Relaxed structures from a DFT study of PF adsorbed on Ni/Si-terminated NiSi(010) (axes b < a < c)

They can include metastable forms and reference structures, such as a clean host or a free molecule. Learned potentials proposed many of the starting structures, and made any amorphous part.

A slab (FNi40PSi40), relaxed in rev-vdW-DF2 with the first 32 atoms held:
82
Lattice="11.2008 0 0 -5.6004 10.3126 0 0 0 22.5" pbc="T T F"
Ni 1.742 0.04 6
Ni 7.342 0.04 6
Si -0.473 0.931 6
Si 5.128 0.931 6
Ni 1.058 2.618 6
Ni 6.659 2.618 6
Si 3.273 3.509 6
Si 8.873 3.509 6
Ni 1.742 5.196 6
Ni 7.343 5.196 6
Si -0.473 6.087 6
Si 5.128 6.087 6
Ni 1.058 7.774 6
Ni 6.659 7.774 6
Si -2.328 8.666 6
Si 3.273 8.666 6
Si 2.328 1.647 7.682
Si 7.928 1.647 7.682
Ni -1.058 2.538 7.682
Ni 4.542 2.538 7.682
Si 0.473 4.225 7.682
Si 6.073 4.225 7.682
Ni -1.742 5.117 7.682
Ni 3.858 5.117 7.682
Si -3.273 6.803 7.682
Si 2.328 6.803 7.682
Ni -1.058 7.695 7.682
Ni 4.542 7.695 7.682
Si 0.473 9.382 7.682
Si 6.073 9.382 7.682
Ni -1.742 10.273 7.682
Ni 3.858 10.273 7.682
Si 5.135 0.934 9.349
Ni 6.653 2.631 9.34
Si 8.846 3.515 9.338
Si -0.458 6.097 9.329
Ni 1.059 7.782 9.339
Ni 6.641 7.783 9.345
Si -2.349 8.68 9.339
Si 3.261 8.68 9.344
Ni 1.744 0.055 9.363
Ni 7.338 0.057 9.383
Si -0.46 0.94 9.353
Ni 1.075 2.632 9.394
Si 3.279 3.516 9.355
Ni 1.757 5.201 9.363
Ni 7.333 5.208 9.358
Si 5.124 6.074 9.368
Ni 4.55 2.521 11.002
Ni -1.074 2.555 10.996
Si 0.43 4.265 11.018
Ni -1.744 5.143 10.986
Si -3.282 6.813 11.024
Si 2.337 6.784 11.037
Ni -1.092 7.692 10.994
Ni 4.518 7.699 11.011
Si 0.448 9.351 11.013
Si 6.049 9.37 11.023
Ni -1.719 10.265 11.04
Ni 3.857 10.289 11.032
Si 2.384 1.65 11.063
Si 7.924 1.683 11.059
Si 6.087 4.193 11.065
Ni 3.886 5.103 11.087
Ni 1.732 0.057 12.548
Ni 7.314 0.061 12.525
Ni 1.035 2.679 12.508
Si -0.375 0.926 12.621
Si 8.83 3.528 12.632
Ni 1.687 5.246 12.581
Ni 7.361 5.261 12.584
Ni 1.04 7.794 12.559
Ni 6.659 7.818 12.578
Si 3.171 8.639 12.644
Si 5.18 0.842 12.738
Ni 6.711 2.678 12.699
Si 3.163 3.514 12.716
Si -0.456 6.077 12.688
Si 5.212 6.096 12.66
Si -2.402 8.628 12.67
P 4.863 2.673 13.954
F 4.703 2.594 15.57

A slab (FNi40PSi40), relaxed in rev-vdW-DF2 with the first 32 atoms held:
82
Lattice="11.2008 0 0 -5.6004 10.3126 0 0 0 22.5" pbc="T T F"
Ni 1.742 0.04 6
Ni 7.342 0.04 6
Si -0.473 0.931 6
Si 5.128 0.931 6
Ni 1.058 2.618 6
Ni 6.659 2.618 6
Si 3.273 3.509 6
Si 8.873 3.509 6
Ni 1.742 5.196 6
Ni 7.343 5.196 6
Si -0.473 6.087 6
Si 5.128 6.087 6
Ni 1.058 7.774 6
Ni 6.659 7.774 6
Si -2.328 8.666 6
Si 3.273 8.666 6
Si 2.328 1.647 7.682
Si 7.928 1.647 7.682
Ni -1.058 2.538 7.682
Ni 4.542 2.538 7.682
Si 0.473 4.225 7.682
Si 6.073 4.225 7.682
Ni -1.742 5.117 7.682
Ni 3.858 5.117 7.682
Si -3.273 6.803 7.682
Si 2.328 6.803 7.682
Ni -1.058 7.695 7.682
Ni 4.542 7.695 7.682
Si 0.473 9.382 7.682
Si 6.073 9.382 7.682
Ni -1.742 10.273 7.682
Ni 3.858 10.273 7.682
Ni 1.743 0.046 9.334
Si -0.461 0.939 9.337
Ni 1.044 2.646 9.321
Si 8.871 3.523 9.346
Si -0.457 6.123 9.348
Si -2.336 8.67 9.349
Si 3.267 8.669 9.347
Ni 7.339 0.045 9.393
Si 5.137 0.929 9.362
Ni 6.651 2.622 9.352
Si 3.282 3.516 9.364
Ni 1.755 5.204 9.38
Ni 7.34 5.199 9.367
Si 5.142 6.068 9.359
Ni 1.062 7.803 9.378
Ni 6.659 7.783 9.35
Si 2.277 1.657 10.968
Si 7.966 1.676 11.018
Ni -1.07 2.535 11.013
Ni 4.524 2.493 11.034
Si 0.452 4.217 11.037
Ni -1.722 5.158 11.005
Si -3.281 6.808 11.032
Si 2.37 6.796 11.039
Ni 4.556 7.682 10.994
Si 6.096 9.391 11.04
Ni -1.755 10.281 11.002
Ni 3.892 10.269 11.002
Si 6.095 4.153 11.074
Ni 3.905 5.093 11.074
Ni -1.078 7.738 11.063
Si 0.418 9.457 11.095
Ni 7.475 0.047 12.563
Ni 1.829 0.105 12.648
Si -0.373 0.867 12.649
Ni 1.022 2.641 12.566
Ni 1.739 5.221 12.567
Ni 7.357 5.236 12.576
Si -0.367 6.092 12.641
Ni 1.106 7.839 12.558
Ni 6.633 7.816 12.581
Ni 6.794 2.622 12.68
Si 3.175 3.484 12.727
Si 8.869 3.551 12.661
Si 5.223 6.058 12.689
Si -2.44 8.576 12.711
Si 3.292 8.604 12.678
Si 3.868 1.201 13.052
P 5.982 0.945 13.796
F 6.071 0.791 15.406

A slab (FNi40PSi40), relaxed in rev-vdW-DF2 with the first 32 atoms held:
82
Lattice="11.2008 0 0 -5.6004 10.3126 0 0 0 22.5" pbc="T T F"
Ni 1.742 0.04 6
Ni 7.342 0.04 6
Si -0.473 0.931 6
Si 5.128 0.931 6
Ni 1.058 2.618 6
Ni 6.659 2.618 6
Si 3.273 3.509 6
Si 8.873 3.509 6
Ni 1.742 5.196 6
Ni 7.343 5.196 6
Si -0.473 6.087 6
Si 5.128 6.087 6
Ni 1.058 7.774 6
Ni 6.659 7.774 6
Si -2.328 8.666 6
Si 3.273 8.666 6
Si 2.328 1.647 7.682
Si 7.928 1.647 7.682
Ni -1.058 2.538 7.682
Ni 4.542 2.538 7.682
Si 0.473 4.225 7.682
Si 6.073 4.225 7.682
Ni -1.742 5.117 7.682
Ni 3.858 5.117 7.682
Si -3.273 6.803 7.682
Si 2.328 6.803 7.682
Ni -1.058 7.695 7.682
Ni 4.542 7.695 7.682
Si 0.473 9.382 7.682
Si 6.073 9.382 7.682
Ni -1.742 10.273 7.682
Ni 3.858 10.273 7.682
Si -0.453 0.963 9.33
Si -0.463 6.094 9.346
Si 5.161 6.077 9.328
Ni 6.664 7.791 9.341
Si 3.246 8.681 9.323
Ni 1.764 0.05 9.37
Ni 7.33 0.057 9.355
Si 5.117 0.936 9.371
Ni 1.066 2.635 9.371
Ni 6.652 2.637 9.366
Si 3.271 3.496 9.361
Si 8.871 3.513 9.355
Ni 1.738 5.195 9.39
Ni 7.353 5.2 9.358
Ni 1.046 7.785 9.36
Si -2.318 8.672 9.36
Ni 4.536 7.69 10.93
Si 7.921 1.645 11.027
Ni -1.088 2.547 11.049
Ni -1.724 5.126 11.013
Ni 3.886 5.103 10.989
Si -3.294 6.801 11.019
Si 2.391 6.817 11.005
Si 6.038 9.393 11
Ni 3.877 10.301 10.965
Si 2.343 1.622 11.063
Ni 4.535 2.532 11.063
Si 0.444 4.219 11.075
Si 6.099 4.243 11.089
Ni -1.086 7.683 11.054
Si 0.468 9.36 11.051
Ni -1.705 10.256 11.096
Ni 1.794 5.242 12.54
Ni 6.536 7.82 12.538
Ni 1.703 0.03 12.582
Ni 7.396 0.052 12.557
Ni 1.051 2.628 12.585
Ni 6.652 2.642 12.592
Si 5.155 6.045 12.649
Ni 1.197 7.844 12.563
Si -0.423 0.872 12.679
Si 5.256 0.886 12.707
Si 3.191 3.476 12.676
Si 8.746 3.457 12.66
Ni 7.398 5.311 12.744
Si -0.292 6.144 12.685
Si -2.477 8.589 12.727
Si 3.344 8.674 12.662
P -2.254 6.506 13.842
F -2.225 6.542 15.461
